Relaxed structures from a DFT study of a regular O atom near the interface of amorphous HfO2 on amorphous InGa3Zn2O8

They can include metastable forms and reference structures, such as a clean host or a free molecule. Learned potentials proposed many of the starting structures, and made any amorphous part.

A reaction's end (Ga30HHf40In10O160Zn20, charge +1), relaxed in HSE06:
261
Lattice="11 0 0 0 11 0 0 0 25.96" pbc="T T T"
O 6.255 8.388 0.044
Ga 0.89 4.909 0.148
O 0.688 1.363 0.367
O 4.518 5.725 0.73
Ga 1.84 9.37 0.724
O 4.27 10.967 0.693
O 10.326 5.938 0.888
O 0.316 8.284 0.912
O 3.448 8.419 0.947
Zn 4.8 1.871 0.998
In 9.782 2.462 1.107
O 7.783 9.945 1.276
O 1.825 5.581 1.638
Zn 7.355 0.845 1.691
O 7.186 5.848 1.719
Zn 7.075 7.956 1.81
In 9.807 9.781 1.893
O 1.093 10.452 2.016
Ga 1.438 1.336 2.148
O 6.252 2.62 2.134
Zn 5.703 4.565 2.081
Ga 4.535 9.778 2.128
O 3.185 2.057 2.192
Ga 0.488 6.822 2.259
O 0.61 3.048 2.389
O 8.983 7.758 2.421
O 9.383 0.865 2.471
In 3.473 6.773 2.483
O 8.929 3.756 2.555
Ga 8.864 5.644 2.608
Zn 2.631 3.873 2.699
O 5.237 8.083 2.88
O 5.82 0.053 2.961
O 1.719 7.924 3.078
O 4.232 4.925 3.373
O 10.599 5.805 3.522
O 3.389 10.178 3.52
Zn 7.57 2.886 3.621
Zn 4.069 1.032 3.72
Ga 1.546 9.709 3.78
Ga 0.16 4.083 3.887
O 10.283 9.657 4.005
O 1.192 0.783 4.123
O 8.206 6.051 4.366
In 10.101 0.807 4.526
O 1.894 4.304 4.548
Ga 6.755 10.667 4.474
In 9.03 7.981 4.553
Ga 5.441 7.896 4.735
O 7.085 8.902 4.713
O 8.033 0.975 4.944
O 3.444 6.91 4.868
O 10.249 2.979 5.037
O 6.607 3.575 5.089
Ga 3.459 5.065 5.169
O 3.69 1.999 5.277
Ga 7.2 5.194 5.59
O 1.603 9.289 5.601
O 5.874 6.439 5.722
O 5.857 0.257 5.963
In 1.918 1.298 6.047
Ga 2.756 8.02 6.142
Zn 5.074 2.923 6.18
O 4.563 8.696 6.34
O 9.73 7.92 6.486
O 10.81 0.346 6.58
Zn 0.015 9.339 6.716
Ga 7.441 1.114 6.765
Ga 10.435 3.419 6.809
O 4.069 4.544 6.839
Ga 4.735 10.388 7.103
O 1.048 2.682 7.325
O 7.927 5.198 7.303
O 10.524 5.165 7.289
O 3.025 0.02 7.386
Zn 5.652 7.234 7.428
O 6.318 2.331 7.576
O 9.082 2.344 7.577
Ga 9.112 6.623 7.637
O 2.044 7.423 7.716
O 8.3 10.775 7.782
Ga 9.899 0.666 8.204
O 7.398 7.659 8.223
Zn 0.915 5.898 8.284
O 5.778 10.408 8.594
In 7.679 3.613 8.695
O 0.413 9.812 8.675
Ga 4.2 4.674 8.781
Ga 7.44 9.425 8.846
O 4.537 6.661 8.897
Ga 2.202 10.352 8.903
Zn 1.768 2.67 9.036
Zn 5.469 1.537 9.182
O 3.765 2.88 9.153
O 10.193 6.901 9.224
Ga 2.845 7.396 9.453
O 6.001 4.64 9.576
O 2.364 5.465 9.598
O 3.455 9.184 9.574
O 1.949 0.789 9.977
O 9.899 1.005 10.036
Ga 10.718 8.696 10.017
O 7.17 2.061 10.098
O 8.938 9.332 10.118
In 6.313 6.645 10.197
O 8.858 4.164 10.456
O 6.414 8.837 10.471
O 1.338 7.835 10.603
Ga 9.546 5.872 10.687
Ga 4.856 9.887 10.675
O 4.827 0.705 10.772
O 1.108 3.156 10.77
Ga 8.302 0.942 11.011
Zn 0.479 0.451 11.137
In 3.32 1.999 11.204
O 8.136 6.865 11.168
Ga 1.836 4.815 11.4
Zn 7.242 3.48 11.575
O 3.522 4.018 11.696
O 10.968 5.332 11.694
Ga 7.941 8.816 11.665
O 0.08 9.603 11.845
O 5.08 6.67 11.872
In 10.28 3.144 12.03
O 7.684 10.693 12.2
O 4.509 9.372 12.384
O 8.366 2.1 12.503
Ga 4.72 5.053 12.524
Ga 1.131 8.04 12.489
O 10.997 1.292 12.83
O 2.099 6.323 12.816
O 2.827 0.963 12.93
O 6.213 4.108 12.986
Zn 5.687 8.061 13.179
O 1.272 3.728 13.35
O 10.588 7.414 13.407
O 7.589 8.258 13.355
Zn 10.374 10.411 13.461
Zn 3.438 10.223 13.62
O 9.7 4.198 13.804
Hf 0.243 5.525 13.861
Hf 7.413 0.801 14.078
Hf 1.573 1.954 14.096
O 2.103 8.617 14.05
O 4.281 5.237 14.368
Zn 8.918 7.486 14.507
O 5.73 2.015 14.712
Hf 3.174 6.925 14.695
O 8.909 10.673 14.726
Hf 5.706 4.004 15.044
O 4.92 7.93 14.961
O 0.495 10.741 15.066
O 8.483 2.126 15.332
O 6.111 10.609 15.263
O 1.652 5.69 15.354
O 3.046 2.45 15.503
O 3.275 10.583 15.523
O 7.299 5.045 15.599
O 10.065 5.939 15.61
O 0.441 2.131 15.779
Hf 9.108 4.086 15.787
Hf 9.937 0.825 16.103
Hf 4.593 0.969 16.101
O 7.958 7.888 16.14
Hf 1.568 9.443 16.151
Hf 6.164 8.847 16.403
O 2.716 7.677 16.591
O 10.989 8.091 16.715
O 5.399 3.939 17.039
O 10.941 4.086 17.036
Hf 0.651 6.177 17.051
Hf 1.823 2.949 17.155
O 5.484 7.173 17.547
O 10.088 10.367 17.51
O 5.936 1.194 17.603
O 8.431 4.256 17.712
Hf 9.127 8.478 17.731
Hf 6.837 5.6 17.793
O 3.482 1.843 17.891
O 9.522 1.814 17.885
O 4.93 9.697 17.902
O 7.473 9.672 17.887
O 2.128 10.077 17.905
O 2.164 4.8 17.989
Hf 3.694 8.062 18.414
O 1.039 1.747 18.589
O 8.243 6.824 18.663
Hf 5.266 2.817 18.792
Hf 10.038 3.63 18.881
O 10.756 5.742 18.902
O 1.664 7.489 18.97
Hf 6.385 10.916 19.174
Hf 10.063 0.403 19.254
Hf 2.652 0.475 19.325
O 6.069 4.741 19.422
O 10.139 8.411 19.546
O 3.83 6.423 19.656
O 6.901 2.073 19.786
Hf 1.784 5.592 19.871
O 4.612 0.909 19.988
O 3.243 9.393 20.085
O 8.336 10.778 20.095
O 0.747 10.745 20.214
O 0.725 3.885 20.302
O 8.857 4.511 20.267
O 4.183 3.409 20.426
Hf 9.451 6.493 20.424
O 9.853 2.066 20.461
Hf 0.986 8.726 20.467
O 6.094 9.71 20.883
Hf 4.755 5.288 21.142
O 2.351 1.578 21.158
Hf 7.607 3.23 21.265
O 0.416 6.78 21.261
O 7.998 7.649 21.281
Hf 0.556 2.307 21.512
O 2.664 5.516 21.71
Hf 7.996 9.592 21.752
Hf 4.359 9.016 21.863
Hf 4.219 1.974 21.982
O 6.636 4.877 21.973
O 5.274 7.145 22.003
O 10.146 9.397 21.974
O 2.313 8.374 22.115
O 6.237 2.119 22.5
O 9.128 5.738 22.471
O 4.237 10.936 22.536
O 8.718 2.813 22.915
O 4.245 3.927 22.896
Hf 7.217 6.649 22.928
Hf 1.699 6.685 22.998
O 0.48 3.499 23.111
O 0.376 0.964 23.262
O 8.502 10.852 23.406
O 7.15 8.686 23.46
Hf 10.426 10.277 23.657
Hf 9.657 4.378 23.834
O 4.298 8.899 24.018
O 3.143 1.659 24.058
O 0.576 8.384 24.053
Hf 7.136 2.186 24.39
O 0.309 5.877 24.431
O 3.125 6.341 24.38
H 1.343 9.016 24.4
O 5.804 5.96 24.474
Hf 3.965 10.837 24.578
O 6.066 0.309 24.744
Hf 1.281 2.231 24.662
O 8.488 6.637 24.734
Hf 4.187 4.461 24.77
O 8.011 3.966 24.981
O 2.009 10.111 25.024
Hf 7.444 9.887 25.132
O 9.505 9.371 25.306
O 5.438 2.98 25.394
O 2.336 3.869 25.438
Hf 4.615 7.429 25.375
Hf 10.205 7.379 25.361
O 10.681 3.564 25.532
Zn 7.244 5.503 25.814
O 8.266 1.351 25.89

A reaction's end (Ga30HHf40In10O160Zn20, charge +1), relaxed in HSE06:
261
Lattice="11 0 0 0 11 0 0 0 25.96" pbc="T T T"
O 6.346 8.361 0.004
Ga 0.881 4.816 0.164
O 0.642 1.327 0.406
O 1.065 7.792 0.392
Ga 1.928 9.467 0.546
O 4.253 0.004 0.651
O 4.524 5.774 0.739
O 3.534 8.497 0.918
Zn 4.715 1.91 0.986
O 10.328 5.925 0.988
In 9.721 2.444 1.109
O 7.655 9.99 1.326
Zn 7.234 0.888 1.687
O 1.844 5.437 1.683
O 7.196 5.875 1.706
Zn 7.094 7.962 1.799
In 9.703 9.885 1.879
O 0.935 10.262 1.886
O 6.186 2.617 2.135
Zn 5.706 4.588 2.087
Ga 4.517 9.784 2.095
Ga 1.363 1.29 2.152
O 3.118 2.012 2.196
Ga 0.503 6.622 2.331
O 9.091 7.818 2.343
O 0.541 3.006 2.414
In 3.476 6.776 2.448
O 9.3 0.895 2.504
O 8.837 3.716 2.545
Ga 8.854 5.581 2.595
Zn 2.644 3.826 2.723
O 5.229 8.082 2.879
O 5.729 0.055 3.002
O 1.624 7.852 3.018
O 4.234 4.923 3.372
O 3.266 10.15 3.403
Zn 7.516 2.838 3.642
O 10.552 5.709 3.606
Zn 3.99 0.977 3.717
Ga 1.439 9.641 3.71
Ga 0.179 4.008 3.937
O 1.139 0.719 4.039
O 10.263 9.673 4.003
O 8.132 6.096 4.298
In 10.056 0.8 4.539
In 9.042 7.98 4.506
Ga 6.722 10.665 4.476
O 1.91 4.263 4.564
Ga 5.457 7.891 4.718
O 7.097 8.903 4.678
O 3.405 6.912 4.832
O 7.989 0.985 4.947
O 10.237 2.933 5.071
O 6.555 3.587 5.078
Ga 3.466 5.077 5.162
O 3.65 1.919 5.295
O 1.578 9.269 5.548
Ga 7.184 5.2 5.559
O 5.846 6.431 5.715
O 5.848 0.231 5.983
In 1.873 1.21 6.034
Ga 2.749 8.027 6.121
Zn 5.033 2.893 6.175
O 4.559 8.688 6.314
O 9.735 7.885 6.447
O 10.806 0.315 6.559
Zn 0.016 9.302 6.708
Ga 7.424 1.09 6.784
Ga 10.435 3.389 6.841
O 4.058 4.532 6.829
Ga 4.725 10.365 7.119
O 1.04 2.619 7.325
O 10.535 5.137 7.298
O 7.94 5.181 7.258
Zn 5.652 7.23 7.424
O 3 10.959 7.378
O 6.306 2.325 7.569
O 9.076 2.313 7.588
Ga 9.114 6.608 7.62
O 2.042 7.435 7.704
O 8.306 10.748 7.773
Ga 9.907 0.633 8.207
O 7.404 7.646 8.209
Zn 0.917 5.902 8.284
O 5.781 10.392 8.597
In 7.676 3.609 8.682
O 0.398 9.808 8.665
Ga 4.2 4.672 8.772
Ga 7.444 9.407 8.849
O 4.54 6.661 8.89
Ga 2.195 10.33 8.918
Zn 1.779 2.655 9.026
O 3.77 2.876 9.145
Zn 5.467 1.546 9.188
O 10.195 6.897 9.207
Ga 2.848 7.391 9.447
O 6.005 4.644 9.549
O 2.37 5.465 9.59
O 3.46 9.175 9.585
O 1.952 0.778 9.973
O 9.902 0.988 10.033
Ga 10.717 8.691 10.02
O 7.173 2.06 10.095
O 8.942 9.322 10.118
In 6.315 6.638 10.202
O 8.861 4.164 10.437
O 6.424 8.829 10.471
O 1.337 7.834 10.594
Ga 9.553 5.867 10.678
Ga 4.867 9.883 10.681
O 4.821 0.701 10.764
O 1.125 3.15 10.761
Ga 8.307 0.943 11.014
Zn 0.483 0.453 11.139
In 3.317 1.999 11.207
O 8.145 6.861 11.161
Ga 1.845 4.809 11.403
Zn 7.26 3.482 11.576
O 3.537 4.022 11.684
O 10.976 5.327 11.686
Ga 7.95 8.813 11.672
O 0.092 9.603 11.845
O 5.09 6.672 11.878
In 10.296 3.147 12.04
O 7.694 10.692 12.205
O 4.536 9.374 12.393
O 8.383 2.104 12.5
Ga 4.726 5.054 12.53
Ga 1.145 8.041 12.489
O 0.009 1.295 12.828
O 2.113 6.326 12.813
O 2.834 0.958 12.928
O 6.225 4.112 12.98
Zn 5.705 8.058 13.195
O 1.286 3.728 13.338
O 10.603 7.415 13.403
O 7.609 8.248 13.359
Zn 10.402 10.415 13.469
Zn 3.465 10.228 13.627
O 9.715 4.208 13.806
Hf 0.26 5.53 13.865
Hf 7.435 0.8 14.092
Hf 1.587 1.952 14.103
O 2.12 8.622 14.051
O 4.301 5.243 14.373
Zn 8.933 7.478 14.522
O 5.757 2.023 14.718
Hf 3.191 6.931 14.703
O 8.942 10.681 14.732
Hf 5.735 4.014 15.046
O 4.933 7.94 14.974
O 0.538 10.777 15.064
O 8.503 2.133 15.336
O 6.142 10.617 15.28
O 1.67 5.688 15.358
O 3.063 2.457 15.493
O 3.314 10.588 15.527
O 7.325 5.055 15.598
O 10.085 5.953 15.61
O 0.445 2.169 15.773
Hf 9.136 4.097 15.798
Hf 9.962 0.844 16.11
Hf 4.622 0.987 16.111
O 7.97 7.9 16.152
Hf 1.592 9.457 16.151
Hf 6.179 8.855 16.431
O 2.721 7.677 16.596
O 0.011 8.111 16.711
O 5.424 3.94 17.038
O 10.966 4.111 17.042
Hf 1.849 2.993 17.145
Hf 0.686 6.201 17.066
O 10.112 10.381 17.51
O 5.955 1.194 17.625
O 5.496 7.173 17.552
O 8.456 4.266 17.714
Hf 9.147 8.492 17.738
Hf 6.856 5.606 17.803
O 9.54 1.823 17.893
O 3.509 1.873 17.882
O 4.958 9.692 17.941
O 7.497 9.684 17.914
O 2.176 10.089 17.894
O 2.182 4.832 18.008
Hf 3.697 8.07 18.429
O 1.068 1.803 18.57
O 8.252 6.837 18.677
Hf 5.285 2.828 18.801
Hf 10.073 3.636 18.889
O 10.769 5.754 18.904
O 1.671 7.509 18.986
Hf 6.403 10.917 19.218
Hf 10.065 0.408 19.264
Hf 2.67 0.507 19.304
O 6.088 4.75 19.428
O 10.146 8.428 19.545
O 3.844 6.443 19.673
O 6.912 2.086 19.815
Hf 1.788 5.62 19.91
O 4.624 0.931 19.991
O 3.264 9.396 20.1
O 0.79 10.781 20.149
O 8.353 10.8 20.129
O 0.733 3.908 20.339
O 8.867 4.509 20.256
O 4.188 3.444 20.429
Hf 9.471 6.49 20.418
O 9.876 2.073 20.466
Hf 0.979 8.772 20.495
O 6.151 9.739 20.952
O 2.365 1.6 21.136
Hf 4.746 5.321 21.166
Hf 7.611 3.263 21.274
O 0.415 6.791 21.254
O 8.081 7.69 21.323
Hf 0.568 2.296 21.527
O 2.663 5.606 21.753
Hf 8.122 9.623 21.813
Hf 4.377 9.046 21.853
O 10.275 9.539 21.899
Hf 4.212 2.011 21.977
O 6.638 4.907 21.977
O 5.303 7.181 22.016
O 2.267 8.449 22.17
O 6.219 2.153 22.522
O 9.135 5.693 22.46
O 4.242 10.966 22.509
O 8.681 2.803 22.944
O 4.236 3.985 22.898
Hf 7.245 6.672 22.918
Hf 1.608 6.764 23.043
O 0.439 0.927 23.23
O 0.465 3.452 23.151
O 7.226 8.699 23.503
O 8.717 10.706 23.557
Hf 10.689 10.139 23.727
Hf 9.657 4.363 23.857
O 0.194 8.152 23.864
O 3.171 1.719 24.005
O 4.296 8.935 24.015
Hf 7.094 2.224 24.408
O 0.306 5.771 24.52
O 5.786 5.961 24.457
O 3.039 6.413 24.488
Hf 3.958 10.883 24.526
O 6.093 0.299 24.698
Hf 1.276 2.152 24.668
O 8.493 6.551 24.716
Hf 4.135 4.497 24.768
O 1.939 10.329 24.915
O 8.027 3.935 25.058
Hf 7.514 9.956 25.157
Hf 4.679 7.474 25.344
O 5.399 3.022 25.403
Hf 10.158 7.345 25.378
O 2.335 3.805 25.457
O 10.661 3.497 25.556
O 9.7 9.368 25.628
Zn 7.199 5.485 25.804
O 8.207 1.299 25.893
H 1.74 7.258 25.896
